Relaxed structures: Pnma SrHfO3(010) on Pnma YCuS2(100)

3 cells of SrHfO3(010) on 4 of YCuS2(100), with [101] along [010]; the film is strained by +1.8% and −3.7% in the plane and +0.5% along its normal. The learned potential PET-MAD placed the film on the substrate, for up to three pairs of terminations. DFT then relaxed up to 6 Å on each side of the interface, with the rest of the substrate held and the rest of the film rigid, and the same atoms of each slab alone.

The interface (24 Cu, 30 Hf, 90 O, 48 S, 30 Sr and 24 Y atoms), relaxed in r2SCAN+rVV10:
246
Lattice="-7.8602 0 0 -3.9301 -12.4583 0 0 0 53.76" pbc="T T F"
S -8.839 -7.745 7.319
S -4.909 -7.745 7.319
S -4.909 -1.516 7.319
S -0.979 -1.516 7.319
Y -6.875 -6.415 8.375
Y -2.944 -6.415 8.375
Y -6.875 -0.186 8.375
Y -2.945 -0.186 8.375
Cu -8.83 -8.601 9.423
Cu -4.9 -8.601 9.423
Cu -4.9 -2.372 9.423
Cu -0.97 -2.372 9.423
S -8.843 -10.948 9.526
S -4.913 -10.948 9.526
S -8.843 -4.719 9.526
S -4.913 -4.719 9.526
S -6.875 -7.816 10.636
S -2.945 -7.816 10.636
S -6.875 -1.587 10.636
S -2.945 -1.587 10.636
Cu -10.807 -10.148 10.65
Cu -6.877 -10.148 10.65
Cu -6.877 -3.919 10.65
Cu -2.947 -3.919 10.65
Y -8.842 -6.251 11.859
Y -4.912 -6.251 11.859
Y -4.912 -0.022 11.859
Y -0.982 -0.022 11.859
S -10.808 -10.967 12.792
S -6.878 -10.967 12.792
S -6.878 -4.738 12.792
S -2.948 -4.738 12.792
S -8.843 -7.852 14.023
S -4.913 -7.852 14.023
S -4.913 -1.623 14.023
S -0.983 -1.623 14.023
Y -10.808 -9.372 14.963
Y -6.878 -9.372 14.963
Y -6.878 -3.143 14.963
Y -2.948 -3.143 14.963
Cu -8.843 -6.995 16.139
Cu -4.913 -6.995 16.139
Cu -4.913 -0.766 16.139
Cu -0.983 -0.766 16.139
S -8.843 -10.888 16.243
S -4.913 -10.888 16.243
S -8.843 -4.659 16.243
S -4.913 -4.659 16.243
S -6.878 -7.799 17.271
S -2.948 -7.799 17.271
S -6.878 -1.57 17.271
S -2.948 -1.57 17.271
Cu -10.808 -11.692 17.375
Cu -6.878 -11.692 17.375
Cu -6.878 -5.463 17.375
Cu -2.948 -5.463 17.375
Y -8.843 -9.316 18.55
Y -4.913 -9.316 18.55
Y -4.913 -3.086 18.55
Y -0.983 -3.086 18.55
S -10.808 -10.835 19.491
S -6.878 -10.835 19.491
S -6.878 -4.606 19.491
S -2.948 -4.606 19.491
S -8.843 -7.721 20.721
S -4.913 -7.721 20.721
S -4.913 -1.491 20.721
S -0.983 -1.491 20.721
Y -10.808 -12.42 21.621
Y -6.878 -12.42 21.622
Y -6.857 -6.211 21.679
Y -2.968 -6.212 21.681
S -4.915 -4.551 22.544
S -8.841 -10.875 22.793
S -4.915 -10.84 22.83
Cu -4.916 -2.252 22.833
Cu -0.982 -2.319 22.833
Cu -8.843 -8.489 22.887
Cu -4.911 -8.439 22.912
S -8.843 -4.674 22.93
Cu -6.807 -3.779 23.586
Cu -3.019 -3.773 23.581
Cu -10.788 -10.023 23.806
Cu -6.898 -10.022 23.818
S -6.913 -1.485 24.035
S -2.917 -1.486 24.038
S -6.887 -7.724 24.133
S -2.936 -7.73 24.135
Y -8.847 -12.417 25.086
Y -4.915 -12.302 25.157
Y -8.837 -5.978 25.424
S -6.527 -4.667 25.648
S -3.311 -4.703 25.624
S -10.728 -10.821 25.964
S -6.964 -10.826 25.977
Y -4.926 -6.877 26.276
O -4.927 -8.923 27.324
O -4.923 -0.637 27.391
O -0.986 -0.547 27.438
O -8.857 -5.235 27.655
O -6.631 -6.955 27.852
O -3.228 -6.954 27.909
Hf -3.027 -9.095 28.048
Hf -2.935 -4.615 28.024
Hf -6.826 -9.076 28.064
Hf -6.92 -4.642 28.053
Hf -6.866 -0.544 28.089
Hf -2.966 -0.536 28.076
O -8.856 -8.927 28.222
O -2.809 -2.63 28.283
O -7.05 -2.647 28.389
O -4.922 -4.745 28.472
O -10.951 -11.066 28.735
O -6.788 -11.054 28.766
Sr -8.901 -6.886 29.76
O -3.334 -8.818 30.044
Sr -4.913 -6.743 30.006
Sr -4.932 -2.712 30.032
O -6.492 -8.737 30.052
O -7.268 -5.005 30.087
O -2.536 -4.834 30.078
O -3.285 -0.784 30.067
O -6.446 -0.689 30.068
Sr -8.867 -10.959 30.16
Sr -1.028 -2.731 30.173
Sr -4.929 -10.848 30.329
O -8.84 -8.683 31.645
O -4.909 -4.532 31.707
O -0.97 -0.436 31.686
O -7.102 -11.004 31.996
O -7.116 -2.729 31.988
Hf -6.883 -8.913 32.124
Hf -2.931 -8.878 32.114
O -3.246 -6.858 32.058
Hf -6.873 -4.815 32.12
Hf -2.936 -4.835 32.124
Hf -6.861 -0.687 32.119
Hf -2.938 -0.634 32.125
O -10.591 -11.011 32.22
O -2.716 -2.715 32.274
O -6.629 -6.871 32.38
O -4.909 -9.243 32.465
O -4.902 -0.867 32.533
O -8.84 -5.001 32.576
Sr -8.752 -11.136 34.165
Sr -4.792 -11.088 34.166
O -7.26 -9.096 34.165
O -10.524 -8.658 34.165
Sr -4.822 -6.984 34.165
Sr -8.722 -6.935 34.166
O -3.33 -4.943 34.165
O -6.594 -4.505 34.165
Sr -8.752 -2.831 34.165
Sr -4.792 -2.782 34.166
O -7.26 -0.79 34.165
O -2.664 -0.352 34.165
O -4.909 -9.236 35.837
O -8.839 -5.083 35.837
O -4.909 -0.93 35.837
O -10.521 -11.008 35.99
O -6.591 -6.856 35.99
O -2.661 -2.703 35.99
Hf -6.871 -8.934 36.211
Hf -2.942 -8.933 36.212
Hf -6.872 -4.781 36.212
Hf -2.941 -4.781 36.211
Hf -6.871 -0.628 36.211
Hf -2.942 -0.628 36.212
O -7.149 -11.008 36.434
O -3.219 -6.856 36.434
O -7.149 -2.703 36.434
O -8.835 -8.627 36.584
O -4.905 -4.474 36.584
O -0.975 -0.322 36.584
Sr -8.923 -10.886 38.259
Sr -5.024 -10.932 38.259
O -3.221 -9.21 38.259
O -6.485 -8.77 38.258
Sr -8.954 -6.779 38.259
Sr -4.993 -6.733 38.259
O -7.151 -5.057 38.259
O -2.555 -4.617 38.258
Sr -5.024 -2.626 38.259
Sr -1.063 -2.58 38.259
O -3.221 -0.904 38.259
O -6.485 -0.464 38.258
O -8.835 -8.629 39.931
O -4.905 -4.476 39.931
O -0.975 -0.323 39.931
O -7.148 -11.009 40.084
O -3.218 -6.856 40.084
O -7.148 -2.704 40.084
Hf -6.872 -8.933 40.306
Hf -2.941 -8.934 40.306
Hf -6.871 -4.781 40.306
Hf -2.942 -4.78 40.306
Hf -6.872 -0.627 40.306
Hf -2.941 -0.628 40.306
O -10.523 -11.008 40.526
O -6.592 -6.856 40.526
O -2.662 -2.703 40.526
O -4.909 -9.234 40.681
O -8.839 -5.081 40.681
O -4.909 -0.929 40.681
Sr -8.742 -11.122 42.333
Sr -4.792 -11.096 42.347
O -7.234 -9.081 42.346
O -10.554 -8.657 42.348
Sr -4.812 -6.97 42.333
Sr -8.722 -6.943 42.347
O -3.304 -4.928 42.346
O -6.623 -4.504 42.348
Sr -8.742 -2.817 42.333
Sr -4.792 -2.79 42.347
O -7.234 -0.775 42.346
O -2.693 -0.352 42.348
O -4.906 -9.348 44.13
O -8.836 -5.196 44.13
O -4.906 -1.043 44.13
O -10.413 -11.005 44.214
O -6.483 -6.852 44.214
O -2.553 -2.699 44.214
Hf -6.892 -8.925 44.435
Hf -2.933 -8.907 44.439
Hf -6.863 -4.754 44.439
Hf -2.962 -4.772 44.435
Hf -6.892 -0.619 44.435
Hf -2.933 -0.602 44.439
O -7.266 -11.002 44.623
O -3.336 -6.849 44.623
O -7.266 -2.696 44.623
O -8.836 -8.439 44.672
O -4.906 -4.286 44.672
O -0.976 -0.133 44.672
Sr -9.034 -10.967 46.34
Sr -4.969 -10.786 46.315
Sr -5.104 -6.814 46.34
Sr -8.899 -6.633 46.315
Sr -1.173 -2.661 46.34
Sr -4.969 -2.48 46.315
O -3.072 -9.258 46.449
O -6.549 -8.813 46.447
O -7.002 -5.106 46.449
O -2.619 -4.661 46.447
O -3.072 -0.953 46.449
O -6.549 -0.508 46.447

The strained slab of Pnma SrHfO3(010) alone (30 Hf, 90 O and 30 Sr atoms), relaxed in r2SCAN+rVV10:
150
Lattice="-7.8602 0 0 -3.9301 -12.4583 0 0 0 32" pbc="T T F"
O -4.925 -8.968 6.507
O -8.854 -4.816 6.508
O -4.924 -0.663 6.508
Hf -6.805 -8.915 7.181
Hf -3.041 -8.938 7.179
Hf -6.971 -4.785 7.18
Hf -2.875 -4.763 7.181
Hf -6.805 -0.61 7.181
Hf -3.041 -0.632 7.18
O -10.807 -11.013 7.281
O -8.854 -8.921 7.286
O -6.876 -6.86 7.281
O -4.924 -4.768 7.287
O -2.946 -2.707 7.281
O -0.994 -0.615 7.287
O -6.91 -11.012 7.379
O -2.981 -6.86 7.38
O -6.911 -2.707 7.38
Sr -4.942 -11.055 8.99
Sr -8.872 -6.902 8.989
Sr -4.942 -2.749 8.99
Sr -8.852 -10.912 9.051
O -3.379 -9.021 9.122
O -6.433 -8.877 9.121
Sr -4.922 -6.76 9.051
O -7.309 -4.868 9.123
O -2.502 -4.724 9.121
Sr -0.992 -2.607 9.051
O -3.379 -0.715 9.123
O -6.432 -0.571 9.121
O -8.839 -8.733 10.694
O -4.909 -4.58 10.694
O -0.979 -0.427 10.694
O -7.106 -11.015 11.014
O -3.176 -6.863 11.014
O -7.106 -2.71 11.014
Hf -6.862 -8.968 11.171
Hf -2.946 -8.934 11.169
Hf -6.876 -4.782 11.169
Hf -2.932 -4.816 11.171
Hf -6.862 -0.663 11.171
Hf -2.946 -0.629 11.169
O -10.594 -11.017 11.327
O -6.664 -6.865 11.327
O -2.734 -2.712 11.327
O -4.909 -9.17 11.611
O -8.839 -5.016 11.612
O -4.909 -0.864 11.612
Sr -8.757 -11.134 13.2
Sr -4.797 -11.085 13.201
O -7.266 -9.094 13.2
O -10.529 -8.655 13.2
Sr -4.827 -6.981 13.2
Sr -8.727 -6.932 13.201
O -3.335 -4.941 13.2
O -6.599 -4.503 13.2
Sr -4.797 -2.78 13.201
Sr -0.896 -2.828 13.2
O -7.266 -0.788 13.2
O -2.669 -0.35 13.2
O -4.914 -9.233 14.872
O -8.844 -5.08 14.872
O -4.914 -0.928 14.872
O -10.526 -11.006 15.026
O -6.596 -6.853 15.026
O -2.666 -2.701 15.026
Hf -6.877 -8.931 15.246
Hf -2.947 -8.931 15.247
Hf -6.877 -4.778 15.247
Hf -2.946 -4.779 15.246
Hf -6.877 -0.626 15.246
Hf -2.947 -0.625 15.247
O -7.155 -11.006 15.469
O -3.224 -6.853 15.469
O -7.155 -2.701 15.469
O -8.841 -8.625 15.62
O -4.91 -4.472 15.62
O -0.98 -0.319 15.62
Sr -8.928 -10.883 17.294
Sr -5.029 -10.93 17.295
O -3.226 -9.207 17.294
O -6.49 -8.768 17.294
Sr -8.959 -6.777 17.295
Sr -4.998 -6.731 17.294
O -7.156 -5.054 17.294
O -2.56 -4.615 17.294
Sr -5.029 -2.624 17.295
Sr -1.068 -2.578 17.294
O -3.226 -0.902 17.294
O -6.49 -0.462 17.294
O -8.84 -8.627 18.966
O -4.91 -4.474 18.966
O -0.98 -0.321 18.966
O -7.153 -11.007 19.119
O -3.223 -6.854 19.119
O -7.153 -2.701 19.119
Hf -6.877 -8.931 19.341
Hf -2.946 -8.931 19.341
Hf -6.877 -4.779 19.341
Hf -2.947 -4.778 19.341
Hf -6.877 -0.625 19.341
Hf -2.946 -0.626 19.341
O -10.528 -11.006 19.562
O -6.598 -6.853 19.562
O -2.667 -2.701 19.562
O -4.914 -9.232 19.716
O -8.844 -5.079 19.716
O -4.914 -0.926 19.716
Sr -8.747 -11.12 21.368
Sr -4.797 -11.093 21.383
O -7.239 -9.079 21.382
O -10.559 -8.655 21.383
Sr -4.817 -6.967 21.368
Sr -8.727 -6.941 21.383
O -3.309 -4.926 21.382
O -6.629 -4.502 21.383
Sr -8.747 -2.814 21.368
Sr -4.797 -2.788 21.383
O -7.239 -0.773 21.382
O -2.699 -0.349 21.383
O -10.418 -11.002 23.25
O -4.911 -9.346 23.165
O -6.488 -6.849 23.25
O -8.841 -5.193 23.165
O -2.558 -2.697 23.25
O -4.911 -1.041 23.165
Hf -6.897 -8.922 23.471
Hf -2.938 -8.905 23.475
Hf -6.868 -4.752 23.475
Hf -2.967 -4.77 23.471
Hf -6.897 -0.617 23.471
Hf -2.938 -0.599 23.475
O -7.271 -10.999 23.659
O -8.841 -8.436 23.707
O -3.341 -6.846 23.659
O -4.911 -4.284 23.707
O -7.271 -2.694 23.659
O -0.981 -0.131 23.707
Sr -9.039 -10.964 25.376
Sr -4.974 -10.784 25.35
Sr -5.109 -6.812 25.376
Sr -8.904 -6.631 25.35
Sr -1.179 -2.659 25.376
Sr -4.974 -2.478 25.35
O -3.077 -9.256 25.484
O -6.554 -8.811 25.483
O -7.007 -5.103 25.484
O -2.624 -4.658 25.483
O -3.077 -0.951 25.484
O -6.554 -0.506 25.483

The interface (24 Cu, 30 Hf, 90 O, 48 S, 30 Sr and 24 Y atoms), relaxed in r2SCAN+rVV10:
246
Lattice="-7.8602 0 0 -3.9301 -12.4583 0 0 0 53.76" pbc="T T F"
S -8.839 -7.745 6.685
S -4.909 -7.745 6.685
S -4.909 -1.516 6.685
S -0.979 -1.516 6.685
Y -6.875 -6.415 7.741
Y -2.944 -6.415 7.741
Y -6.875 -0.186 7.741
Y -2.945 -0.186 7.741
Cu -8.83 -8.601 8.79
Cu -4.9 -8.601 8.79
Cu -4.9 -2.372 8.79
Cu -0.97 -2.372 8.79
S -8.843 -10.948 8.893
S -4.913 -10.948 8.893
S -8.843 -4.719 8.893
S -4.913 -4.719 8.893
Cu -10.807 -10.148 10.017
Cu -6.877 -10.148 10.017
S -6.875 -7.816 10.002
S -2.945 -7.816 10.002
Cu -6.877 -3.919 10.017
Cu -2.947 -3.919 10.017
S -6.875 -1.587 10.002
S -2.945 -1.587 10.002
Y -8.842 -6.251 11.226
Y -4.912 -6.251 11.226
Y -4.912 -0.022 11.226
Y -0.982 -0.022 11.226
S -10.808 -10.967 12.158
S -6.878 -10.967 12.158
S -6.878 -4.738 12.158
S -2.948 -4.738 12.158
S -8.843 -7.852 13.389
S -4.913 -7.852 13.389
S -4.913 -1.623 13.389
S -0.983 -1.623 13.389
Y -10.808 -9.372 14.33
Y -6.878 -9.372 14.33
Y -6.878 -3.143 14.33
Y -2.948 -3.143 14.33
Cu -8.843 -6.995 15.505
Cu -4.913 -6.995 15.505
Cu -4.913 -0.766 15.505
Cu -0.983 -0.766 15.505
S -8.843 -10.888 15.609
S -4.913 -10.888 15.609
S -8.843 -4.659 15.609
S -4.913 -4.659 15.609
S -6.878 -7.799 16.637
S -2.948 -7.799 16.637
S -6.878 -1.57 16.637
S -2.948 -1.57 16.637
Cu -10.808 -11.692 16.741
Cu -6.878 -11.692 16.741
Cu -6.878 -5.463 16.741
Cu -2.948 -5.463 16.741
Y -8.843 -9.316 17.916
Y -4.913 -9.316 17.916
Y -4.913 -3.086 17.916
Y -0.983 -3.086 17.916
S -10.808 -10.835 18.857
S -6.878 -10.835 18.857
S -6.878 -4.606 18.857
S -2.948 -4.606 18.857
S -8.843 -7.721 20.088
S -4.913 -7.721 20.088
S -4.913 -1.491 20.088
S -0.983 -1.491 20.088
Y -6.879 -6.214 20.97
Y -2.95 -6.216 20.971
Y -10.806 -12.42 21.066
Y -6.875 -12.419 21.062
Cu -8.85 -8.61 22.186
Cu -4.915 -8.612 22.185
S -8.856 -4.606 22.182
S -4.912 -4.607 22.19
S -8.835 -10.919 22.294
S -4.911 -10.922 22.301
Cu -4.91 -2.232 22.265
Cu -0.975 -2.232 22.263
Cu -10.803 -10.156 23.295
Cu -6.875 -10.155 23.303
S -6.885 -7.764 23.324
S -2.958 -7.763 23.326
Cu -6.89 -3.821 23.324
Cu -2.956 -3.817 23.36
S -6.873 -1.514 23.438
S -2.934 -1.513 23.434
Y -8.853 -6.136 24.31
Y -4.929 -6.132 24.323
Y -4.885 -0.043 24.957
Y -0.972 -0.036 24.991
S -6.897 -4.763 25.422
S -10.776 -10.773 25.489
S -6.853 -10.74 25.512
S -2.954 -4.766 25.468
O -4.872 -1.079 26.71
O -1.016 -1.019 26.78
Sr -2.936 -2.318 27.483
Sr -6.866 -2.176 27.575
Sr -3.133 -9.732 28.091
Sr -7.063 -9.597 28.075
O -9.152 -7.975 28.061
O -4.816 -7.809 28.087
O -8.686 -3.993 28.138
Sr -3.115 -5.906 28.16
Sr -7.009 -5.819 28.152
O -5.167 -4.223 28.15
O -10.927 -11.915 29.39
O -5.288 -10.144 29.771
O -3.043 -3.427 29.841
O -6.997 -7.698 29.881
O -3.066 -0.014 29.946
O -8.72 -10.164 30.019
O -5.44 -1.808 29.973
Hf -9.028 -12.286 30.086
Hf -4.964 -12.212 30.098
Hf -8.989 -7.956 30.075
Hf -5.011 -7.979 30.096
O -9.321 -5.947 30.133
Hf -8.937 -3.856 30.075
Hf -4.999 -3.857 30.073
O -3.067 -8.399 30.442
O -4.705 -5.966 30.4
O -0.796 -1.766 30.353
O -6.976 -4.216 30.523
O -9.302 -12.28 32.052
O -4.792 -11.899 32.054
Sr -6.984 -10.138 32.059
Sr -6.895 -6.061 32.144
Sr -6.9 -2.064 32.141
Sr -2.924 -1.919 32.054
Sr -10.831 -10.109 32.163
O -5.386 -8.264 32.165
O -8.649 -7.934 32.164
Sr -2.974 -5.991 32.192
O -1.471 -3.984 32.195
O -4.718 -3.604 32.191
O -3.066 -8.343 33.817
O -6.996 -4.19 33.817
O -3.066 -0.037 33.817
O -8.678 -10.116 33.971
O -4.748 -5.963 33.971
O -0.818 -1.81 33.971
Hf -8.958 -12.194 34.192
Hf -5.028 -12.194 34.193
Hf -8.959 -8.041 34.193
Hf -5.028 -8.041 34.192
Hf -8.958 -3.888 34.192
Hf -5.028 -3.888 34.193
O -5.306 -10.116 34.414
O -9.236 -5.963 34.414
O -5.306 -1.81 34.414
O -10.922 -11.887 34.565
O -6.992 -7.735 34.565
O -3.062 -3.582 34.565
O -8.572 -12.03 36.239
Sr -7.08 -9.993 36.239
Sr -3.181 -10.039 36.24
O -9.238 -8.317 36.239
O -4.642 -7.877 36.239
Sr -7.111 -5.886 36.24
Sr -3.15 -5.84 36.239
O -5.308 -4.164 36.239
O -8.572 -3.725 36.239
Sr -7.08 -1.688 36.239
Sr -3.18 -1.734 36.24
O -1.378 -0.011 36.239
O -10.922 -11.889 37.911
O -6.992 -7.736 37.911
O -3.062 -3.583 37.911
O -5.305 -10.116 38.064
O -9.235 -5.964 38.064
O -5.305 -1.811 38.064
Hf -8.959 -12.193 38.286
Hf -5.028 -12.194 38.286
Hf -8.958 -8.041 38.286
Hf -5.029 -8.04 38.286
Hf -8.959 -3.887 38.286
Hf -5.028 -3.888 38.286
O -8.679 -10.116 38.507
O -4.749 -5.963 38.507
O -0.819 -1.81 38.507
O -3.066 -8.341 38.661
O -6.996 -4.189 38.661
O -3.066 -0.036 38.661
O -9.347 -12.356 40.333
O -4.751 -11.918 40.333
Sr -10.809 -10.195 40.333
Sr -6.908 -10.244 40.333
O -5.417 -8.203 40.333
O -8.681 -7.765 40.333
Sr -2.978 -6.091 40.333
Sr -6.879 -6.042 40.333
O -1.487 -4.051 40.333
O -4.751 -3.612 40.333
Sr -6.908 -1.938 40.333
Sr -2.949 -1.889 40.333
O -3.066 -8.343 42.005
O -6.996 -4.19 42.005
O -3.066 -0.037 42.005
O -8.678 -10.116 42.158
O -4.748 -5.963 42.158
O -0.818 -1.81 42.158
Hf -8.952 -12.222 42.366
Hf -5.024 -12.192 42.367
Hf -5.022 -8.069 42.366
Hf -8.954 -8.039 42.367
Hf -8.952 -3.917 42.366
Hf -5.024 -3.886 42.367
O -5.312 -10.119 42.514
O -9.242 -5.967 42.514
O -5.312 -1.814 42.514
O -10.921 -11.931 42.835
O -6.991 -7.778 42.835
O -3.061 -3.625 42.835
O -5.431 -12.297 44.413
O -8.534 -12.122 44.414
O -9.361 -8.145 44.413
O -4.604 -7.969 44.414
O -5.431 -3.992 44.413
O -8.534 -3.817 44.414
Sr -7.009 -10.011 44.488
Sr -3.079 -5.858 44.488
Sr -7.009 -1.705 44.488
Sr -10.961 -10.14 44.56
Sr -7.031 -5.987 44.56
Sr -3.101 -1.834 44.56
O -5.076 -10.115 46.156
O -9.006 -5.962 46.156
O -5.076 -1.81 46.156
O -10.936 -12.17 46.273
O -8.95 -10.114 46.27
O -7.006 -8.017 46.273
O -5.02 -5.961 46.27
O -3.076 -3.864 46.273
O -1.089 -1.808 46.27
Hf -8.893 -12.163 46.358
Hf -5.12 -12.189 46.36
Hf -9.051 -8.037 46.36
Hf -4.963 -8.01 46.358
Hf -8.893 -3.857 46.358
Hf -5.12 -3.884 46.36
O -7.008 -12.24 47.011
O -3.078 -8.087 47.011
O -7.008 -3.934 47.011

The strained slab of Pnma SrHfO3(010) alone (30 Hf, 90 O and 30 Sr atoms), relaxed in r2SCAN+rVV10:
150
Lattice="-7.8602 0 0 -3.9301 -12.4583 0 0 0 32" pbc="T T F"
O -8.648 -12.221 6.518
O -9.093 -8.497 6.515
O -4.719 -8.074 6.518
O -5.156 -4.352 6.516
O -8.646 -3.912 6.517
O -1.234 -0.19 6.517
Sr -7.191 -10.229 6.636
Sr -3.263 -6.085 6.635
Sr -7.195 -1.916 6.637
Sr -10.987 -10.044 6.664
Sr -7.059 -5.889 6.664
Sr -3.129 -1.737 6.664
O -10.925 -11.849 8.3
O -6.994 -7.694 8.3
O -3.063 -3.538 8.304
O -5.426 -10.257 8.357
O -9.355 -6.103 8.352
O -5.425 -1.951 8.351
Hf -8.983 -12.338 8.535
Hf -5.02 -12.319 8.534
Hf -8.948 -8.166 8.532
Hf -5.054 -8.186 8.536
Hf -8.983 -4.032 8.534
Hf -5.017 -4.015 8.53
O -8.577 -10.26 8.748
O -4.645 -6.108 8.748
O -0.715 -1.953 8.749
O -3.064 -8.594 8.832
O -6.993 -4.442 8.831
O -3.065 -0.29 8.833
O -4.78 -12.074 10.614
Sr -10.808 -10.353 10.623
Sr -6.899 -10.39 10.639
O -5.385 -8.342 10.616
O -8.71 -7.922 10.614
Sr -6.878 -6.199 10.623
Sr -2.968 -6.236 10.638
O -1.452 -4.19 10.615
O -4.781 -3.771 10.614
Sr -6.898 -2.087 10.638
Sr -2.948 -2.049 10.623
O -5.385 -0.037 10.615
O -3.066 -8.495 12.289
O -6.996 -4.342 12.289
O -3.066 -0.189 12.289
O -8.678 -10.268 12.442
O -4.748 -6.115 12.442
O -0.818 -1.962 12.442
Hf -8.959 -12.346 12.663
Hf -5.029 -12.345 12.664
Hf -8.959 -8.193 12.664
Hf -5.028 -8.193 12.663
Hf -8.959 -4.04 12.663
Hf -5.029 -4.04 12.664
O -5.306 -10.268 12.886
O -9.237 -6.115 12.886
O -5.306 -1.962 12.886
O -10.922 -12.039 13.037
O -6.993 -7.886 13.037
O -3.062 -3.734 13.037
O -8.572 -12.182 14.71
Sr -11.041 -10.191 14.711
Sr -7.08 -10.145 14.71
O -9.238 -8.469 14.711
O -4.642 -8.029 14.71
Sr -7.111 -6.038 14.711
Sr -3.15 -5.992 14.71
O -5.308 -4.316 14.711
O -8.572 -3.876 14.71
Sr -3.181 -1.886 14.711
Sr -7.08 -1.839 14.71
O -1.378 -0.163 14.711
O -10.922 -12.041 16.383
O -6.992 -7.888 16.383
O -3.062 -3.735 16.383
O -5.305 -10.268 16.536
O -9.235 -6.115 16.536
O -5.305 -1.963 16.536
Hf -8.959 -12.345 16.757
Hf -5.028 -12.346 16.757
Hf -8.959 -8.193 16.757
Hf -5.029 -8.192 16.757
Hf -8.959 -4.039 16.757
Hf -5.028 -4.04 16.757
O -8.68 -10.268 16.978
O -4.75 -6.115 16.978
O -0.819 -1.962 16.978
O -3.066 -8.493 17.133
O -6.996 -4.341 17.133
O -3.066 -0.188 17.133
O -4.751 -12.07 18.804
Sr -6.909 -10.396 18.804
Sr -10.809 -10.347 18.805
O -5.417 -8.355 18.804
O -8.681 -7.917 18.804
Sr -6.879 -6.194 18.805
Sr -2.978 -6.243 18.804
O -1.487 -4.202 18.804
O -4.751 -3.764 18.804
Sr -6.909 -2.09 18.804
Sr -2.949 -2.041 18.805
O -5.417 -0.05 18.804
O -3.066 -8.495 20.476
O -6.996 -4.342 20.476
O -3.066 -0.189 20.476
O -8.678 -10.268 20.63
O -4.748 -6.115 20.63
O -0.818 -1.962 20.63
Hf -8.952 -12.374 20.837
Hf -5.024 -12.344 20.839
Hf -8.954 -8.191 20.839
Hf -5.022 -8.221 20.837
Hf -8.952 -4.069 20.837
Hf -5.024 -4.038 20.839
O -5.312 -10.271 20.985
O -9.242 -6.119 20.985
O -5.312 -1.966 20.985
O -10.921 -12.083 21.306
O -6.991 -7.93 21.306
O -3.061 -3.777 21.306
O -5.431 -12.449 22.884
O -8.534 -12.274 22.885
O -9.361 -8.296 22.884
O -4.604 -8.121 22.885
O -5.431 -4.144 22.884
O -8.534 -3.969 22.885
Sr -10.961 -10.291 23.032
Sr -7.01 -10.163 22.959
Sr -7.031 -6.139 23.032
Sr -3.079 -6.01 22.959
Sr -3.101 -1.986 23.032
Sr -7.01 -1.857 22.959
O -5.076 -10.267 24.627
O -9.006 -6.114 24.627
O -5.076 -1.962 24.627
O -10.936 -12.322 24.744
O -8.95 -10.266 24.742
O -7.006 -8.169 24.744
O -5.02 -6.113 24.742
O -3.076 -4.016 24.744
O -1.09 -1.96 24.742
Hf -8.894 -12.315 24.83
Hf -5.121 -12.341 24.832
Hf -9.051 -8.188 24.832
Hf -4.964 -8.162 24.83
Hf -8.894 -4.009 24.83
Hf -5.121 -4.036 24.832
O -7.008 -12.392 25.482
O -3.078 -8.239 25.482
O -7.008 -4.086 25.482
